Relaxed structures: amorphous SiO2/HfO2 with an oxide layer of 75% Na and 25% La

Each slab has the added oxide between SiO2 below and HfO2 above. Learned potentials melted, quenched and relaxed it. DFT then relaxed only its middle, for up to 12 steps.

A slab (Hf24La2Na6O102Si24), relaxed in r2SCAN:
158
Lattice="10.5 0 0 0 10.5 0 0 0 28" pbc="T T F"
O 7.371 4.934 5.049
O 4.651 5.591 5.021
O 6.246 7.569 5.236
O 1.428 1.684 5.296
O 9.384 2.866 5.291
O 2.756 3.813 5.257
Si 6.162 5.963 5.538
O 9.777 0.232 5.56
O 4.251 1.66 5.723
Si 3.29 5.213 5.84
Si 10.389 1.69 5.864
Si 2.782 2.344 5.945
O 6.855 2.518 5.901
Si 8.045 3.649 5.877
O 2.093 6.323 5.852
O 6.211 10.37 5.862
O 8.3 8.687 6.009
O 0.492 8.458 6.199
Si 6.706 8.83 6.182
Si 5.757 1.38 6.336
Si 9.676 9.382 6.444
Si 1.117 7.121 6.89
O 6.214 5.723 7.143
O 8.59 4.231 7.317
O 3.717 4.89 7.37
O 10.267 6.33 7.376
O 10.495 1.789 7.496
O 2.528 2.356 7.564
O 6.161 8.542 7.678
O 5.701 1.542 7.949
O 9.468 9.701 8.015
Si 9.78 4.975 8.143
O 0.676 4.146 8.181
Si 5.046 5.304 8.175
O 2.06 7.514 8.162
Si 1.121 2.605 8.338
O 4.745 6.654 9.039
O 5.306 3.969 9.053
Si 5.441 8.158 9.074
O 2.052 9.934 9.123
O 4.46 9.412 9.23
Si 5.22 2.347 9.29
Si 1.698 8.378 9.48
O 3.848 1.526 9.551
Si 9.645 9.562 9.606
O 9.284 5.199 9.664
Si 3.432 0.016 9.779
O 0.121 8.26 9.816
O 1.382 2.324 9.86
O 10.351 0.333 10.31
O 6.215 8.014 10.469
O 8.354 9.26 10.481
O 6.034 2.176 10.666
O 2.435 7.953 10.913
Si 9.595 4.582 11.157
Na 3.702 5.734 11.2
Si 1.753 3.103 11.25
O 8.911 3.095 11.265
O 0.7 4.36 11.337
O 3.241 10.383 11.377
O 3.184 3.639 11.524
Si 7.075 8.983 11.465
O 6.264 10.362 11.688
Si 0.252 0.552 11.867
Si 5.998 1.406 12.096
Si 2.513 9.14 12.11
O 1.2 1.838 12.239
O 9.111 5.561 12.317
Na 9.63 7.781 12.392
O 0.961 9.648 12.391
O 9.36 0.828 12.627
Si 8.721 2.335 12.701
O 7.431 8.325 12.841
O 7.151 2.119 12.995
O 4.791 1.413 13.145
O 3.363 8.787 13.401
O 9.369 3.202 13.863
Hf 9.12 5.301 14.413
Hf 4.324 10.403 14.358
O 9.509 7.228 14.566
La 0.997 2.303 14.931
O 2.863 0.731 15.123
Na 6.067 3.085 15.141
O 7.295 5.555 15.112
La 7.39 8.043 15.274
O 10.366 0.453 15.36
Na 0.613 8.574 15.578
O 5.867 10.031 15.554
O 0.101 4.759 15.661
O 5.182 4.278 16.865
Na 3.352 5.713 16.934
O 5.499 7.136 16.927
O 8.222 1.692 17.125
O 1.086 1.947 17.136
O 1.292 6.801 17.141
O 5.067 1.603 17.159
O 8.442 6.91 17.195
Hf 10 0.517 17.301
O 8.434 4.379 17.263
O 8.397 9.584 17.252
Na 2.985 0.509 17.368
Hf 6.683 5.426 17.394
Hf 6.642 0.433 17.506
Hf 10.131 5.64 17.492
O 0.566 9.503 17.944
O 3.313 9.003 18.043
O 3.011 4.037 18.333
Hf 4.791 3.016 18.571
Hf 1.632 7.996 18.687
Hf 4.86 7.973 18.669
O 6.397 9.328 18.73
Hf 1.526 2.903 18.837
Hf 8.372 2.983 18.755
O 10.398 4.188 18.818
Hf 8.245 8.141 18.759
O 6.584 4.072 18.968
O 6.754 1.542 19.218
O 10.023 1.562 19.184
O 6.743 6.778 19.187
O 10.099 7.052 19.179
O 3.161 1.664 19.264
O 3.266 6.775 19.253
O 1.42 2.768 20.869
O 4.915 2.767 20.863
O 8.424 2.77 20.861
O 1.421 8.017 20.866
O 4.918 8.018 20.866
O 8.421 8.021 20.863
O 1.421 0.244 21.057
O 4.917 0.246 21.061
O 8.42 0.25 21.058
O 1.419 5.495 21.059
O 4.916 5.496 21.055
O 8.417 5.498 21.056
Hf 6.668 1.363 21.348
Hf 6.667 6.615 21.349
Hf 10.167 6.615 21.349
Hf 3.168 1.364 21.355
Hf 10.171 1.366 21.35
Hf 3.167 6.616 21.351
Hf 4.916 4.029 22.444
Hf 8.418 4.029 22.444
Hf 1.419 9.28 22.449
Hf 4.918 9.279 22.45
Hf 8.419 9.282 22.446
Hf 1.418 4.031 22.451
O 3.169 2.741 22.823
O 6.669 2.74 22.814
O 10.168 2.74 22.821
O 3.168 7.99 22.821
O 6.67 7.99 22.818
O 10.169 7.992 22.817
O 3.168 5.182 22.877
O 6.665 5.179 22.87
O 10.166 5.181 22.875
O 3.167 10.431 22.881
O 6.669 10.431 22.874
O 10.169 10.433 22.875

A slab (Hf24La2Na6O102Si24), relaxed in r2SCAN:
158
Lattice="10.5 0 0 0 10.5 0 0 0 29" pbc="T T F"
O 0.847 8.879 5.44
O 0.932 1.259 5.655
O 0.265 6.257 5.767
O 2.784 7.264 5.782
Si 1.23 7.497 6.21
Si 0.783 10.255 6.291
O 1.045 3.868 6.361
O 8.918 4.305 6.429
O 5.348 8.243 6.392
O 4.71 5.647 6.52
Si 4.135 7.156 6.639
Si 10.377 4.962 6.674
Si 1.398 2.364 6.785
O 9.794 10.191 6.887
O 8.168 1.87 7.011
O 2.973 2.084 7.086
O 4.761 0.127 7.176
O 6.418 3.913 7.207
O 2.071 10.156 7.309
Si 7.937 3.423 7.384
O 7.31 9.97 7.392
Si 5.804 9.42 7.46
Si 8.584 0.428 7.634
Si 3.33 0.616 7.716
Si 5.347 4.935 7.835
O 1.03 7.616 7.84
O 0.608 2.029 8.165
O 10.328 5.417 8.236
O 3.703 7.353 8.198
O 4.253 4.157 8.745
O 5.888 6.121 8.858
O 8.192 3.64 8.957
Si 0.256 6.779 9.005
O 5.713 8.797 8.964
O 9.165 0.664 9.156
O 3.46 0.611 9.323
Si 4.938 7.411 9.254
Si 0.078 1.308 9.539
O 10.042 8.181 9.655
O 2.634 5.627 10.119
O 0.822 0.036 10.25
Si 3.592 4.311 10.199
O 10.249 2.577 10.505
Si 8.717 3.185 10.454
O 0.294 6.077 10.503
O 2.886 2.906 10.611
Si 3.642 1.399 10.749
O 4.71 7.356 10.848
Si 0.38 9.048 10.792
O 5.222 1.768 10.886
O 7.766 1.991 10.968
Si 1.711 6.395 11.23
O 1.721 8.079 11.159
O 4.678 4.74 11.288
O 8.673 4.388 11.549
Na 8.923 6.993 11.786
Si 6.447 2.013 11.895
O 6.827 6.041 11.938
Si 5.204 6.155 11.869
O 3.098 0.608 11.986
O 9.936 9.118 12.118
O 6.449 3.473 12.597
Si 7.485 4.699 12.666
O 1.879 5.754 12.652
Na 1.489 3.067 12.815
O 6.517 0.955 13.111
O 4.642 6.528 13.274
La 3.375 9.293 13.502
Si 10.255 8.993 13.796
O 10.154 7.366 14.004
O 1.177 9.677 13.998
O 7.905 5.072 14.147
O 10.489 4.368 14.16
Hf 1.06 6.041 14.511
Si 6.97 1.485 14.62
O 8.464 2.093 14.594
O 9.186 9.657 14.785
O 2.113 2.595 14.98
O 2.58 7.242 14.972
O 5.005 8.418 14.962
O 3.998 0.435 15.079
O 5.953 2.565 15.21
O 3.99 4.4 15.207
Hf 4.317 6.319 15.25
Na 0.389 0.922 15.354
Hf 9.091 3.795 15.424
O 6.924 0.201 15.607
Hf 4.037 2.412 15.789
Na 7.983 6.726 15.872
Si 1.523 3.494 16.247
O 1.432 5.113 16.263
Hf 5.211 9.801 16.32
O 0.051 2.91 16.497
Hf 8.492 9.789 16.722
O 5.486 6.08 16.871
O 6.9 8.522 17.027
O 8.643 4.819 17.088
O 9.655 8.284 17.332
O 9.596 0.765 17.399
O 4.703 1.211 17.446
O 2.61 3.008 17.394
O 4.315 8.568 17.64
Hf 5.941 7.263 18.296
O 7.243 0.177 18.489
O 1.71 7.194 18.841
Na 5.205 4.577 18.971
O 1.679 9.753 18.953
Hf 8.831 1.3 19.146
O 7.265 2.788 19.085
Hf 8.565 4.728 19.1
Hf 0.03 8.237 19.058
Hf 5.709 1.342 19.178
La 2.321 1.4 19.197
O 7.037 5.916 19.165
Hf 3.176 8.414 19.267
Na 1.647 5.098 19.448
O 4.379 2.747 19.741
O 9.877 3.049 19.662
O 9.775 6.364 19.669
O 4.474 6.798 19.667
O 9.711 10.04 19.792
O 4.42 10.225 19.764
O 3.127 1.28 21.37
O 8.374 1.278 21.366
O 3.122 4.772 21.372
O 8.371 4.772 21.373
O 3.125 8.271 21.373
O 8.373 8.269 21.371
O 0.399 1.275 21.566
O 5.651 1.273 21.562
O 0.397 4.774 21.575
O 5.648 4.772 21.569
O 0.399 8.271 21.569
O 5.649 8.272 21.566
Hf 4.533 3.022 21.854
Hf 9.784 3.023 21.859
Hf 4.534 6.521 21.856
Hf 9.784 6.523 21.862
Hf 4.537 10.023 21.855
Hf 9.787 10.023 21.853
Hf 1.871 1.274 22.954
Hf 7.121 1.274 22.95
Hf 1.87 4.772 22.958
Hf 7.119 4.771 22.957
Hf 1.87 8.271 22.957
Hf 7.119 8.271 22.954
O 3.162 3.022 23.328
O 8.413 3.022 23.33
O 3.161 6.522 23.327
O 8.411 6.523 23.332
O 3.164 10.025 23.325
O 8.413 10.025 23.32
O 0.722 3.021 23.386
O 5.972 3.022 23.379
O 0.721 6.525 23.389
O 5.971 6.523 23.382
O 0.724 10.024 23.38
O 5.974 10.025 23.38
